Relaxed structures from a DFT study of one HF molecule in densified amorphous SiO2

They can include metastable forms, forms that only their symmetry keeps from distorting, and reference structures, such as a clean host or a free molecule. Many lattices were held, and may come from another functional. Learned potentials proposed many of the starting structures, and made any amorphous part.

A cell of the film with one added HF (1 F, 1 H, 80 O and 40 Si atoms), relaxed in r2SCAN+rVV10:
122
Lattice="11.6422 0.1301 0.0149 0.13 11.452 -0.1312 0.0149 -0.1336 11.8548" pbc="T T T"
O 8.455 1.783 0.001
Si 2.757 4.29 -0.039
Si 9.191 5.951 0.113
O 0.251 7.14 0.123
Si 11.334 3.618 0.231
Si 2.799 1.468 0.276
O 7.625 5.642 0.326
O 10.511 11.542 0.522
O 4.074 0.527 0.578
O 3.136 5.697 0.676
Si 5.693 11.437 0.723
O 3.198 2.963 0.797
Si 3.602 7.229 0.931
Si 6.704 4.462 0.98
O 1.523 0.917 1.089
O 5.208 7.355 1.1
Si 6.317 8.525 1.259
O 9.682 6.77 1.428
Si 7.883 1.86 1.511
O 5.638 9.999 1.504
O 6.486 1.049 1.649
Si 11.273 7.052 1.635
O 7.691 3.432 1.748
O 11.251 3.28 1.821
Si 10.178 11.519 2.083
O 5.713 4.823 2.221
O 0.307 5.6 2.247
O 2.948 7.815 2.295
O 2.352 10.358 2.4
Si 1.369 0.257 2.542
O 9.031 1.313 2.506
O 7.242 8.096 2.513
O 11.501 8.191 2.74
O 9.431 10.235 2.716
O 11.613 11.522 2.81
Si 11.407 4.405 3
Si 2.791 9.088 3.286
O 1.878 1.323 3.65
Si 5.912 4.346 3.775
O 10.01 4.64 3.767
O 0.975 3.822 3.954
O 4.154 9.521 4.043
O 5.827 2.741 4.053
Si 7.634 7.951 4.082
O 7.375 4.773 4.287
O 8.837 6.889 4.336
Si 0.156 8.217 4.323
Si 9.404 10.174 4.347
O 1.673 8.776 4.416
O 11.04 2.101 4.56
Si 0.98 2.329 4.553
O 4.717 5.042 4.596
Si 8.846 5.297 4.67
O 8.069 9.372 4.713
O 5.414 0.249 4.856
O 10.712 9.396 4.905
O 6.4 7.505 5.002
O 9.179 0.219 5.073
O 0.101 6.848 5.212
Si 4.547 10.529 5.25
Si 5.478 1.806 5.323
O 2.322 5.479 5.606
Si 10.226 1.283 5.68
Si 3.888 5.692 5.8
O 4.054 2.252 5.946
O 4.055 7.309 5.881
O 3.233 11.277 5.864
O 1.558 2.202 6.039
O 9.076 4.932 6.242
Si 5.485 7.979 6.24
Si 1.057 6.157 6.338
O 5.305 9.585 6.354
O 11.37 0.47 6.47
Si 2.848 1.355 6.527
O 6.47 1.962 6.575
O 9.459 2.331 6.618
O 0.345 4.937 7.109
O 4.436 5.148 7.243
Si 9.125 3.737 7.345
O 1.513 7.238 7.454
O 5.989 7.262 7.629
O 0.59 9.646 7.56
Si 11.376 11.12 7.723
O 9.779 10.713 7.779
O 2.722 1.268 8.12
Si 6.791 2.19 8.14
O 7.746 3.498 8.144
Si 5.085 6.117 8.384
Si 1.198 8.468 8.448
O 10.172 4.024 8.535
O 7.493 0.813 8.608
Si 0.077 4.34 8.588
Si 8.641 11.082 8.882
O 0.321 0.479 8.974
O 0.999 3.072 8.961
Si 1.538 1.553 9.19
O 5.568 2.57 9.163
O 3.936 6.857 9.243
O 2.542 9.012 9.181
O 7.749 9.78 9.326
O 5.856 5.176 9.443
O 11.715 8.197 9.573
O 0.248 5.508 9.698
O 5.145 9.095 9.909
Si 3.742 8.279 9.98
O 9.528 0.167 10.121
Si 5.239 3.837 10.139
O 3.635 4.047 10.414
Si 11.301 6.938 10.481
Si 6.6 9.573 10.457
O 2.303 1.369 10.602
O 9.655 6.749 10.675
O 6.412 11.029 11.142
O 11.017 2.156 11.216
H 9.239 8.433 11.251
Si 9.883 1.006 11.403
O 3.244 8.025 11.503
O 5.93 3.648 11.6
O 7.07 8.523 11.643
F 9.693 9.183 11.6
O 1.154 3.977 11.675
O 10.122 4.501 11.786

A cell of the film with one added HF (1 F, 1 H, 80 O and 40 Si atoms), relaxed in r2SCAN+rVV10:
122
Lattice="11.6234 0.0906 0.259 0.0904 11.5433 0.0613 0.2577 0.0602 11.6599" pbc="T T T"
Si 0.667 8.552 0.17
O 11.256 9.887 0.3
O 5.466 3.914 0.71
O 4.134 6.872 0.795
O 8.394 1.258 1.129
O 1.087 3.17 1.054
O 9.678 5.813 1.069
Si 3.614 0.419 1.315
O 6.872 9.208 1.284
O 0.523 7.585 1.446
O 4.85 1.46 1.478
Si 4.879 3.024 1.934
O 4.083 10.515 1.946
O 2.324 1.032 2.084
O 9.665 3.341 2.224
Si 1.93 2.594 2.312
O 3.348 3.41 2.341
Si 9.142 1.831 2.449
Si 9.302 4.929 2.376
Si 4.168 6.801 2.427
O 9.112 9.832 2.532
O 7.712 5.062 2.595
O 10.307 0.703 2.73
Si 7.482 9.668 2.712
O 2.629 6.419 2.8
Si 1.397 7.479 2.814
O 2.002 8.976 2.896
O 5.264 5.825 3.078
O 4.468 8.263 3.088
Si 3.489 9.553 3.082
O 5.814 3.323 3.225
O 6.915 11.073 3.376
Si 6.437 4.799 3.538
Si 10.039 10.794 3.469
O 10.085 5.529 3.644
O 8.099 1.801 3.717
O 1.052 2.686 3.654
O 7.095 8.522 3.793
O 0.484 7.006 4.025
O 11.322 10.093 4.117
Si 7.647 0.412 4.449
O 3.373 10.459 4.396
O 9.101 11.126 4.749
Si 10.79 6.374 4.818
O 0.82 0.395 5.035
Si 0.874 2.004 5.124
O 6.958 4.943 5.058
Si 6.494 8.662 5.283
Si 0.257 10.48 5.316
O 9.843 7.564 5.373
O 5.521 9.909 5.575
Si 4.179 10.778 5.74
O 4.307 0.819 5.784
O 5.745 7.309 5.75
O 1.217 9.288 5.808
O 7.019 0.512 5.92
O 2.169 2.411 5.984
O 11.139 5.36 6.026
O 11.169 2.706 6.058
O 3.298 7.849 6.344
O 7.749 8.885 6.27
O 4.525 3.325 6.456
O 8.942 3.94 6.513
Si 7.681 4.949 6.512
Si 3.589 2.015 6.596
Si 10.548 4.026 6.744
Si 8.897 7.819 6.658
O 10.792 10.695 6.741
Si 2.336 9.005 6.908
O 8.239 6.391 7.03
Si 4.687 7.319 6.978
O 3.269 10.337 7.021
O 4.341 5.828 7.42
Si 7.144 0.194 7.512
Si 4.974 4.374 7.6
O 6.573 4.51 7.587
O 9.662 8.566 7.87
F 0.583 1.121 8.042
Si 9.97 10.171 8.007
O 6.892 1.68 8.13
O 8.636 11.091 8.057
O 3.41 1.551 8.16
O 5.261 8.24 8.188
O 6.07 10.764 8.179
O 10.898 4.134 8.32
O 1.743 8.532 8.328
H 1.261 0.739 8.578
O 0.911 6.007 8.659
O 4.354 3.809 8.976
Si 5.517 9.555 9.119
Si 1.643 7.275 9.345
O 10.841 10.282 9.352
Si 3.883 2.35 9.493
Si 11.386 5.095 9.523
Si 6.737 2.041 9.7
O 4.071 9.976 9.731
O 3.134 7.025 9.956
O 1.501 11.089 10.04
O 5.209 1.662 10.14
O 6.972 3.583 10.063
O 10.087 5.872 10.123
O 6.598 9.216 10.304
O 7.886 1.193 10.394
O 0.497 4.152 10.432
O 2.656 2.582 10.509
O 5.324 5.682 10.463
O 0.651 7.669 10.552
Si 2.901 10.493 10.711
Si 11.517 10.935 10.651
O 10.522 0.684 11.004
Si 6.44 4.693 11.097
Si 3.912 6.161 11.095
Si 1.822 3.763 11.262
O 8.754 7.9 11.285
Si 8.936 0.544 11.397
O 7.739 5.55 11.443
Si 9.149 6.322 11.372
Si 7.775 9.192 11.44
O 8.702 10.51 11.371
O 3.448 0.185 11.452
O 2.853 4.995 11.478
O 2.418 9.271 11.677

A cell of the film with one added HF (1 F, 1 H, 80 O and 40 Si atoms), relaxed in r2SCAN+rVV10:
122
Lattice="11.6234 0.0906 0.259 0.0904 11.5433 0.0613 0.2577 0.0602 11.6599" pbc="T T T"
Si 0.674 8.554 0.157
O 5.478 3.919 0.703
O 4.104 6.898 0.8
O 8.394 1.246 1.129
O 1.077 3.202 1.081
O 9.684 5.81 1.061
Si 3.614 0.43 1.292
O 6.875 9.197 1.275
O 0.545 7.579 1.436
O 4.852 1.467 1.471
Si 4.886 3.03 1.925
O 4.082 10.529 1.936
O 2.324 1.046 2.06
O 9.658 3.334 2.22
Si 1.94 2.604 2.317
O 3.356 3.426 2.323
Si 9.138 1.824 2.448
Si 9.304 4.925 2.367
Si 4.192 6.83 2.422
O 9.108 9.826 2.526
O 7.715 5.071 2.587
O 10.305 0.697 2.735
Si 7.479 9.659 2.706
O 2.647 6.436 2.848
Si 1.391 7.502 2.814
O 2.008 8.988 2.895
O 5.273 5.841 3.068
O 4.473 8.287 3.087
Si 3.492 9.578 3.078
O 5.816 3.333 3.218
O 6.912 11.063 3.371
Si 6.443 4.805 3.534
Si 10.032 10.787 3.466
O 10.095 5.52 3.633
O 8.094 1.792 3.715
O 1.096 2.689 3.68
O 7.092 8.512 3.787
O 0.487 6.993 4.016
O 11.308 10.072 4.115
H 2.596 5.461 4.221
Si 7.64 0.403 4.446
O 3.374 10.479 4.392
O 9.095 11.115 4.75
Si 10.786 6.366 4.814
O 0.8 0.39 5.004
O 6.971 4.943 5.05
F 2.643 4.95 5.019
Si 0.882 1.997 5.134
Si 6.487 8.65 5.278
Si 0.254 10.473 5.306
O 9.84 7.56 5.359
O 5.517 9.898 5.565
O 5.738 7.295 5.742
Si 4.179 10.774 5.745
O 4.31 0.811 5.811
O 1.215 9.28 5.792
O 7.012 0.509 5.915
O 11.12 5.359 6.029
O 2.12 2.311 6.1
O 11.168 2.694 6.067
O 3.294 7.838 6.331
O 7.743 8.873 6.264
O 4.503 3.3 6.486
O 8.938 3.928 6.526
Si 7.677 4.941 6.513
Si 8.896 7.812 6.648
Si 3.583 1.985 6.65
Si 10.545 4.02 6.745
O 10.815 10.721 6.755
Si 2.332 8.992 6.897
O 8.244 6.383 7.028
Si 4.679 7.305 6.972
O 3.265 10.321 7.015
Si 7.135 0.194 7.509
O 4.341 5.828 7.451
Si 4.956 4.364 7.609
O 6.558 4.503 7.574
O 9.673 8.569 7.849
Si 9.968 10.173 8
O 8.632 11.088 8.039
O 6.89 1.678 8.13
O 3.439 1.527 8.213
O 5.262 8.239 8.171
O 6.067 10.761 8.176
O 10.911 4.111 8.322
O 1.727 8.518 8.31
O 0.914 5.993 8.659
O 4.362 3.805 9.002
Si 5.512 9.547 9.11
Si 1.641 7.269 9.334
O 10.832 10.304 9.346
Si 3.901 2.342 9.532
Si 11.393 5.081 9.524
Si 6.756 2.057 9.698
O 4.068 9.963 9.724
O 3.134 7.033 9.946
O 6.983 3.605 10.049
O 1.494 11.074 10.037
O 10.091 5.859 10.119
O 5.242 1.673 10.174
O 6.598 9.204 10.294
O 7.933 1.233 10.375
O 0.506 4.134 10.431
O 5.321 5.701 10.479
O 0.654 7.664 10.546
O 2.694 2.597 10.569
Si 11.532 10.933 10.649
Si 2.892 10.498 10.689
O 10.535 0.682 11.007
Si 6.444 4.705 11.09
Si 3.902 6.176 11.093
Si 1.827 3.774 11.283
O 8.769 7.907 11.273
O 3.458 0.184 11.431
Si 8.948 0.548 11.39
O 7.739 5.567 11.44
Si 9.156 6.325 11.364
Si 7.776 9.191 11.428
O 8.686 10.521 11.355
O 2.834 5.027 11.494
O 2.423 9.275 11.673
O 11.503 9.932 11.955

A cell of the film with one added HF (1 F, 1 H, 80 O and 40 Si atoms), relaxed in r2SCAN+rVV10:
122
Lattice="11.6234 0.0906 0.259 0.0904 11.5433 0.0613 0.2577 0.0602 11.6599" pbc="T T T"
Si 0.671 8.552 0.176
O 11.243 9.87 0.311
O 5.48 3.92 0.714
O 4.136 6.856 0.801
O 1.08 3.166 1.034
O 9.681 5.77 1.036
O 8.391 1.197 1.173
Si 3.608 0.422 1.313
O 6.881 9.208 1.29
O 0.528 7.57 1.444
O 4.845 1.464 1.475
Si 4.882 3.027 1.928
O 4.081 10.52 1.948
O 2.323 1.04 2.091
Si 1.931 2.603 2.298
O 9.675 3.317 2.256
O 3.345 3.424 2.312
Si 9.3 4.906 2.356
Si 4.171 6.797 2.433
Si 9.137 1.812 2.472
O 7.71 5.044 2.574
O 9.118 9.822 2.557
Si 7.486 9.663 2.721
O 10.315 0.701 2.773
O 2.633 6.416 2.809
Si 1.4 7.475 2.813
O 1.999 8.974 2.893
O 5.27 5.827 3.085
O 4.468 8.263 3.083
Si 3.487 9.551 3.077
O 5.804 3.322 3.23
O 6.915 11.063 3.391
Si 6.442 4.795 3.533
Si 10.037 10.788 3.496
O 1.053 2.712 3.642
O 10.088 5.529 3.611
O 8.095 1.792 3.742
O 7.094 8.514 3.799
O 0.482 7.01 4.023
O 11.323 10.097 4.148
O 3.367 10.446 4.396
Si 7.64 0.402 4.467
Si 10.779 6.376 4.789
O 9.094 11.113 4.776
O 0.848 0.412 5.032
O 6.979 4.946 5.048
Si 0.885 2.023 5.105
O 9.818 7.56 5.329
Si 6.49 8.66 5.287
Si 0.274 10.502 5.33
O 5.521 9.909 5.574
Si 4.179 10.781 5.733
O 4.295 0.826 5.752
O 5.743 7.307 5.758
O 1.216 9.299 5.825
O 7.006 0.507 5.934
O 2.161 2.43 5.991
O 11.127 5.365 6.003
O 11.183 2.702 6.073
O 7.743 8.883 6.278
O 4.533 3.331 6.435
O 3.298 7.853 6.352
O 8.945 3.935 6.517
Si 7.688 4.951 6.509
Si 3.594 2.022 6.578
Si 8.903 7.821 6.635
Si 10.549 4.035 6.732
O 10.837 10.777 6.78
Si 2.344 9.015 6.918
O 8.259 6.391 7.025
Si 4.686 7.321 6.987
O 3.28 10.344 7.021
O 4.338 5.829 7.421
Si 7.142 0.185 7.525
Si 4.975 4.374 7.59
O 6.574 4.519 7.58
O 9.711 8.575 7.815
Si 9.985 10.18 8.001
O 3.407 1.553 8.13
O 6.908 1.67 8.146
O 8.638 11.076 8.05
O 5.261 8.241 8.198
O 6.069 10.759 8.192
O 10.928 4.151 8.304
O 1.745 8.537 8.332
O 0.967 5.991 8.683
O 4.346 3.803 8.958
Si 5.513 9.554 9.135
Si 1.668 7.288 9.355
O 10.837 10.282 9.356
Si 3.867 2.343 9.466
Si 11.392 5.125 9.504
Si 6.718 2.021 9.715
O 4.069 9.979 9.745
O 3.162 7.055 9.959
O 5.18 1.652 10.128
O 6.947 3.566 10.055
O 10.113 5.93 10.092
O 1.484 11.072 10.051
O 6.602 9.213 10.315
O 7.815 1.139 10.444
O 0.447 4.122 10.439
O 2.638 2.597 10.479
O 5.313 5.663 10.458
O 0.666 7.667 10.555
Si 2.883 10.501 10.709
Si 11.52 10.923 10.661
O 10.517 0.674 11.002
F 9.64 3.258 11.085
Si 6.444 4.685 11.086
Si 3.915 6.166 11.092
H 10.582 3.317 11.176
Si 1.822 3.768 11.247
O 8.764 7.897 11.295
Si 8.929 0.54 11.412
O 2.814 5.023 11.448
O 7.731 5.568 11.398
Si 9.152 6.316 11.351
Si 7.786 9.19 11.446
O 8.727 10.495 11.377
O 3.427 0.195 11.456
O 2.421 9.273 11.688
